Relaxed point defects in Sc3IrO6 (R-3)

Each is one defect in a periodic cell, named by the atoms that it adds and removes. Nearby atoms may have rearranged, and its site needn't be the most stable one. Unless it was free, the lattice is the bulk crystal's, which may come from another functional.

Mg in place of one Sc atom (Ir8MgO48Sc23, charge +1), relaxed in r2SCAN:
80
Lattice="0 0 -10.3667 -8.8506 5.1099 -3.4556 8.8506 5.1099 -3.4556" pbc="T T T"
O 0.579 8.79 -15.959
Sc -1.376 8.53 -15.151
O 2.623 7.841 -14.529
Ir 0 5.116 -13.823
O -5.189 4.205 -13.116
O 3.679 4.199 -13.122
O -1.044 8.758 -13.117
O 0.58 3.687 -12.489
O -1.523 5.324 -12.465
O 7.324 5.317 -12.503
Sc -3.62 5.619 -12.492
Sc 5.272 5.65 -12.503
O 0.952 6.34 -12.491
Sc 2.267 7.997 -12.5
Ir 4.428 2.563 -12.093
Sc -1.362 3.395 -11.663
Sc -6.706 4.813 -11.695
Sc 2.181 4.79 -11.696
O -5.381 6.455 -11.708
O 3.485 6.451 -11.701
Sc -0.804 7.161 -11.693
O -2.901 7.455 -11.72
O 2.621 2.73 -11.074
O -3.383 4.026 -11.063
O 5.466 4.036 -11.071
O 0.764 8.581 -11.069
Ir 0.005 0.012 -10.365
O -1.031 3.654 -9.657
O -7.048 4.951 -9.663
O 1.798 4.957 -9.676
O -0.76 6.751 -9.668
O 0.918 1.233 -9.029
Sc 2.209 2.878 -9.043
Sc -3.015 4.251 -9.025
Sc 5.79 4.276 -9.046
O -3.838 6.235 -9.034
O 5.003 6.235 -9.034
O 2.904 7.879 -9.007
Sc 0.817 8.182 -9.045
Ir -0.001 5.111 -8.646
O 3.838 3.983 -8.255
Mg -0.827 2.007 -8.218
O -2.885 2.345 -8.249
O -4.998 3.991 -8.241
Sc 3.054 5.941 -8.236
Sc -5.786 5.951 -8.238
Sc -2.257 7.344 -8.234
O -0.941 9.003 -8.244
O 0.766 3.532 -7.615
O -1.791 5.296 -7.606
O 7.05 5.273 -7.613
O 1.039 6.58 -7.621
Ir -4.416 2.56 -6.913
Ir 4.423 2.557 -6.915
O -0.745 1.635 -6.2
O -5.458 6.202 -6.209
O 3.382 6.198 -6.21
O -2.623 7.504 -6.207
O 2.898 2.771 -5.568
Sc 0.788 3.058 -5.632
O -3.475 3.783 -5.578
O 5.371 3.782 -5.58
Sc -2.162 5.444 -5.585
Sc 6.68 5.446 -5.589
Sc 1.371 6.832 -5.588
Ir 0.002 0.01 -5.184
Sc -2.234 2.227 -4.803
O -0.941 3.898 -4.793
Sc -5.228 4.606 -4.775
Sc 3.614 4.6 -4.776
O -7.316 4.908 -4.814
O 1.523 4.9 -4.807
O -0.576 6.553 -4.789
O 1.051 1.471 -4.16
O -3.664 6.032 -4.154
O 5.179 6.035 -4.168
O -2.617 2.391 -2.756
Sc 1.375 1.728 -2.139
Ir -4.424 2.563 -1.733
O -0.571 1.433 -1.333

Mg in place of one Sc atom (Ir8MgO48Sc23, atomic moments summing to 1 μB), loosely relaxed in r2SCAN:
80
Lattice="0 0 -10.3667 -8.8506 5.1099 -3.4556 8.8506 5.1099 -3.4556" pbc="T T T"
O 0.576 8.786 -15.95
Sc -1.378 8.529 -15.153
O 2.615 7.83 -14.528
O -5.199 4.206 -13.12
O 3.671 4.199 -13.126
O -1.045 8.741 -13.122
O 0.579 3.682 -12.476
O -1.527 5.32 -12.462
O 7.32 5.316 -12.499
Sc -3.626 5.615 -12.488
Sc 5.269 5.649 -12.5
O 0.951 6.33 -12.478
Sc 2.263 7.992 -12.5
Ir 4.426 2.559 -12.093
Sc -1.364 3.392 -11.667
Sc -6.707 4.809 -11.697
Sc 2.181 4.783 -11.698
O 3.482 6.448 -11.712
O -5.384 6.452 -11.718
Sc -0.802 7.156 -11.698
O -2.901 7.451 -11.723
O 2.615 2.72 -11.072
O -3.385 4.03 -11.063
O 5.464 4.044 -11.069
O 0.769 8.565 -11.066
Ir 0.002 0.006 -10.368
O -1.036 3.641 -9.66
O -7.046 4.949 -9.665
O 1.797 4.951 -9.676
O -0.768 6.748 -9.669
O 0.918 1.223 -9.022
Sc 2.206 2.872 -9.044
Sc -3.022 4.245 -9.026
Sc 5.787 4.27 -9.045
O -3.842 6.231 -9.02
O 5.001 6.231 -9.021
O 2.899 7.871 -8.998
Sc 0.813 8.175 -9.045
Ir -0.008 5.103 -8.644
O -2.887 2.344 -8.251
O -5.002 3.985 -8.252
O 3.833 3.974 -8.271
O -0.945 9 -8.259
Mg -0.819 2.014 -8.219
Sc -5.788 5.947 -8.239
Sc 3.054 5.936 -8.237
Sc -2.263 7.339 -8.237
O 0.751 3.507 -7.618
O -1.802 5.288 -7.605
O 7.042 5.263 -7.61
O 1.034 6.578 -7.618
Ir -4.421 2.555 -6.911
Ir 4.421 2.553 -6.915
O -0.756 1.634 -6.2
O -5.459 6.188 -6.212
O 3.378 6.183 -6.214
O -2.621 7.506 -6.21
O 2.892 2.765 -5.568
Sc 0.78 3.05 -5.628
O -3.477 3.777 -5.568
O 5.368 3.775 -5.566
Sc -2.168 5.442 -5.582
Sc 6.674 5.442 -5.588
Sc 1.367 6.824 -5.585
Ir -0.001 0.003 -5.184
Sc -2.236 2.223 -4.806
O -0.946 3.897 -4.807
Sc -5.229 4.6 -4.778
Sc 3.613 4.595 -4.778
O -7.317 4.901 -4.823
O 1.52 4.894 -4.813
O -0.58 6.548 -4.804
O 1.049 1.475 -4.157
O 5.18 6.026 -4.165
O -3.662 6.022 -4.149
Ir -0.002 5.111 -3.457
O -2.614 2.39 -2.759
Sc 1.373 1.721 -2.14
Ir -4.427 2.558 -1.734
O -0.575 1.426 -1.343

Mg in place of one Sc atom (Ir18MgO108Sc53, charge -1), relaxed in r2SCAN:
180
Lattice="4.4253 -7.6649 10.3667 -8.8506 0 10.3667 -4.4253 -7.6649 -10.3667" pbc="T T T"
Ir -4.423 -7.664 -5.178
O -6.235 -7.513 -4.155
O -3.381 -6.176 -4.154
O -3.644 -9.327 -4.147
O -1.519 -10.013 -2.09
Sc -3.613 -9.721 -2.126
O -7.902 -9.003 -2.101
Sc -6.596 -7.334 -2.139
Sc -3.057 -5.946 -2.139
O -3.845 -3.982 -2.102
O -5.369 -8.881 -1.359
O -11.735 -7.877 -1.369
O -2.898 -7.877 -1.363
O -5.005 -6.234 -1.358
O -0.948 -1.223 -1.369
Sc -1.354 -11.94 -1.283
Sc -6.675 -10.543 -1.321
Sc -9.653 -8.173 -1.324
Sc -0.803 -8.175 -1.327
Sc -5.795 -4.271 -1.332
Sc -2.253 -2.878 -1.327
O -3.382 -11.295 -0.692
O -8.082 -6.754 -0.7
O -1.805 -4.95 -0.702
Ir -4.422 -7.665 -0.003
O -1.031 -11.711 0.711
O -7.038 -10.376 0.701
O -9.622 -8.569 0.701
O -0.774 -8.553 0.689
O -5.47 -4.04 0.695
O -2.619 -2.716 0.694
Sc -3.007 -11.085 1.344
Sc -8.055 -7.153 1.326
Sc -2.169 -4.777 1.323
O -3.835 -9.095 1.352
O -5.952 -7.451 1.352
O -3.478 -6.443 1.352
Ir -8.85 -10.216 1.727
Ir -0.003 -10.212 1.719
Ir -4.425 -2.554 1.725
Mg -0.807 -13.315 2.145
O -2.881 -12.984 2.123
O -4.998 -11.344 2.099
Sc -5.778 -9.383 2.125
Sc -11.132 -7.961 2.123
Sc -2.253 -7.991 2.128
O -9.804 -6.317 2.094
O -0.946 -6.322 2.098
Sc -5.229 -5.619 2.125
O -7.323 -5.321 2.094
O -0.581 -3.679 2.098
Sc -1.372 -1.688 2.119
O -8.083 -11.863 2.756
O 0.756 -11.832 2.751
O -10.658 -10.058 2.754
O -1.798 -10.036 2.767
O -7.805 -8.733 2.754
O 1.044 -8.721 2.758
O -3.66 -4.203 2.755
O -6.235 -2.397 2.754
O -3.386 -1.065 2.753
Ir -8.854 -5.107 3.448
Ir -4.422 -12.771 3.457
Ir 0.001 -5.107 3.454
O -0.763 -13.693 4.161
O -5.464 -9.146 4.152
O -11.467 -7.821 4.156
O -2.618 -7.813 4.157
O -5.194 -6.015 4.152
O -1.039 -1.483 4.152
Sc 0.776 -12.277 4.729
O -3.846 -14.206 4.811
O -5.959 -12.56 4.82
Sc -8.047 -12.261 4.782
O -3.473 -11.55 4.808
Sc -11.022 -9.887 4.775
Sc -2.166 -9.892 4.779
Sc -7.483 -8.5 4.775
Sc 1.37 -8.503 4.779
O -8.272 -6.536 4.807
O 0.583 -6.534 4.814
O -10.384 -4.9 4.799
O -1.526 -4.892 4.812
Sc -3.621 -4.594 4.777
O -7.906 -3.891 4.809
O 0.949 -3.892 4.81
Sc -6.601 -2.225 4.777
Sc -3.051 -0.832 4.771
Ir -4.426 -7.658 5.182
Sc -5.79 -14.489 5.585
Sc -2.233 -13.107 5.553
O -9.797 -11.433 5.555
O -0.944 -11.427 5.554
Sc -5.224 -10.731 5.581
O -7.322 -10.426 5.552
O 1.522 -10.432 5.55
O -9.43 -8.787 5.554
O -0.579 -8.783 5.558
Sc -10.227 -6.823 5.582
Sc -1.366 -6.823 5.586
Sc -6.682 -5.433 5.582
Sc 2.173 -5.433 5.597
O -5.374 -3.769 5.552
Sc -9.666 -3.073 5.583
Sc -0.797 -3.054 5.585
O -2.897 -2.763 5.551
O -5.006 -1.128 5.551
O -7.81 -13.845 6.21
O -3.659 -9.303 6.21
O -6.237 -7.503 6.208
O 2.619 -7.505 6.213
O -3.384 -6.171 6.212
O -8.088 -1.646 6.208
Ir -8.849 -10.217 6.911
Ir 0.002 -10.215 6.912
Ir -4.424 -2.554 6.909
O -5.46 -14.259 7.606
O -2.609 -12.933 7.602
O -5.185 -11.126 7.605
O -9.889 -6.594 7.608
O -1.044 -6.595 7.609
O -7.038 -5.267 7.607
O 1.812 -5.266 7.617
O -9.617 -3.468 7.607
O -0.772 -3.46 7.61
Sc -7.48 -13.613 8.238
Sc -3.618 -9.704 8.232
Sc -6.594 -7.338 8.233
Sc 2.259 -7.335 8.243
Sc -3.053 -5.944 8.236
Sc -8.047 -2.038 8.235
O -8.266 -11.646 8.264
O -1.526 -10.002 8.271
O -7.898 -9.001 8.265
O 0.948 -8.998 8.271
O -3.843 -3.981 8.269
O -5.949 -2.345 8.267
Ir -4.421 -12.773 8.634
Ir -8.847 -5.109 8.637
Ir 0.001 -5.106 8.636
O -9.423 -13.903 9.005
Sc -6.674 -10.55 9.041
O -5.368 -8.879 9.009
O -2.895 -7.873 9.012
O -5.003 -6.235 9.01
Sc -5.794 -4.271 9.044
Sc -0.796 -8.17 9.051
O -6.233 -12.614 9.661
O -3.383 -11.284 9.663
O -8.076 -6.753 9.663
O 0.767 -6.747 9.662
O -1.808 -4.949 9.669
O -7.807 -3.621 9.666
Ir -4.423 -7.664 10.369
Ir -8.845 -0.003 10.363
O -7.049 -10.371 11.053
O -0.755 -8.571 11.066
O -5.466 -4.04 11.066
O -7.926 -14.114 11.728
Sc -6.658 -12.458 11.694
Sc -3.067 -11.058 11.688
O -3.846 -9.091 11.726
O -5.951 -7.455 11.723
O 2.898 -7.458 11.692
Sc -8.05 -7.155 11.689
Sc 0.849 -7.121 11.697
O -3.475 -6.447 11.724
Sc -2.161 -4.781 11.696
Sc -7.484 -3.385 11.694
O -8.269 -1.436 11.717
O -5.018 -11.352 12.453
Sc -5.804 -9.393 12.495
Sc -2.239 -7.989 12.492
O -0.944 -6.322 12.465
Sc -5.227 -5.621 12.498
O -7.323 -5.321 12.465
O -5.467 -9.156 14.52
O -2.614 -7.822 14.518
O -5.192 -6.016 14.523
Ir -4.426 -7.665 15.547
